Relaxed structures from a DFT study of the reaction SiH2Cl2* → SiH2Cl* + Cl* on Si-terminated C54-TiSi2(111) precovered with 3.7 N(CH3)2 per nm²

They can include metastable forms and reference structures, such as a clean host or a free molecule. Learned potentials proposed many of the starting structures, and made any amorphous part.

A slab (C10H30N5Si48Ti24), relaxed in rev-vdW-DF2 with the first 30 atoms held:
117
Lattice="11.8869 0 0 -3.2621 11.4608 0 0 0 25" pbc="T T F"
Si 0.07 2.651 6
Si 6.014 2.651 6
Si 2.945 6.471 6
Si 8.889 6.471 6
Si -0.123 10.292 6
Si 5.82 10.292 6
Si 3.042 1.896 6.934
Si 8.986 1.896 6.934
Si -0.026 5.716 6.934
Si 5.917 5.716 6.934
Si 2.849 9.536 6.934
Si 8.792 9.536 6.934
Ti 5.072 0.384 7.256
Ti 11.016 0.384 7.256
Ti 2.004 4.204 7.256
Ti 7.947 4.204 7.256
Ti -1.065 8.024 7.256
Ti 4.879 8.024 7.256
Ti -0.968 3.448 8.19
Ti 4.975 3.448 8.19
Ti 1.907 7.269 8.19
Ti 7.85 7.269 8.19
Ti -1.162 11.089 8.19
Ti 4.782 11.089 8.19
Si 1.062 1.936 8.512
Si 7.005 1.936 8.512
Si 3.937 5.757 8.512
Si 9.88 5.757 8.512
Si 0.868 9.577 8.512
Si 6.812 9.577 8.512
Si 9.921 1.218 9.445
Si 4.019 1.209 9.457
Si 0.918 5.037 9.451
Si 6.865 5.032 9.453
Si 3.796 8.842 9.459
Si -2.143 8.852 9.46
Si 2.929 3.447 9.723
Si -0.143 7.291 9.743
Si 5.811 7.263 9.729
Si 2.739 11.089 9.723
Si 8.667 11.094 9.692
Si 8.87 3.482 9.75
Si -0.036 2.715 10.567
Si 5.915 2.713 10.573
Si 2.83 6.526 10.559
Si 8.806 6.573 10.638
Si -0.23 10.323 10.557
Si 5.672 10.337 10.552
Ti 2.012 1.178 11.111
Ti 7.954 1.171 11.149
Ti 1.807 8.816 11.131
Ti 7.712 8.85 11.082
Ti -1.066 5.029 11.161
Ti 4.886 5.024 11.181
Ti 10.885 0.387 11.848
Ti 4.957 0.402 11.902
Ti 1.845 4.202 11.879
Ti 4.812 8.045 11.903
Ti 7.872 4.155 12.039
Ti -1.183 8.048 11.999
Si 3.85 2.722 12.234
Si 9.969 2.688 12.165
Si 0.918 6.55 12.214
Si 6.931 6.583 12.243
Si 3.714 10.338 12.225
Si -2.273 10.375 12.16
Si 6.173 2.485 12.942
Si 0.048 10.236 12.928
Si 0.422 2.322 13.1
Si 3.186 6.256 13.053
Si 6.006 10.243 13.106
Si 9.185 6.015 13.194
N -2.019 7.461 14.08
H 8.074 8.606 14.132
N 8.679 4.754 14.396
H 10.562 3.78 14.551
H -0.305 6.315 14.638
N 0.791 2.062 14.792
H 4.793 4.752 14.832
H 6.871 5.775 14.805
N 3.329 6.255 14.813
C 8.93 8.368 14.772
H 11.832 0.139 14.905
H 1.763 3.921 14.941
N 5.948 10.228 14.867
H 9.555 0.832 15.007
H 5.401 8.197 14.98
H -2.439 9.307 15.026
C 9.64 3.922 15.129
C -0.967 7.089 15.052
H 1.924 7.793 15.079
H 9.203 2.932 15.342
C 7.576 5.095 15.301
H -0.359 7.979 15.286
C 0.584 0.812 15.496
C 1.639 2.988 15.515
C 4.234 5.387 15.534
C 9.124 0.016 15.604
H 7.03 4.18 15.59
C 5.376 9.112 15.594
H 1.55 0.295 15.675
H 2.648 2.56 15.692
C 2.46 7.036 15.669
H 8.56 7.906 15.707
H 8.069 0.278 15.834
H 4.321 9.307 15.872
H -1.417 6.716 15.991
H 9.906 4.393 16.095
H 4.954 5.971 16.143
H 3.682 4.724 16.228
H 7.952 5.58 16.224
H 1.716 6.395 16.187
H 3.044 7.557 16.45
H 0.103 0.979 16.479
H 1.202 3.242 16.502
H 5.94 8.918 16.528
H 6.411 11.415 16.562
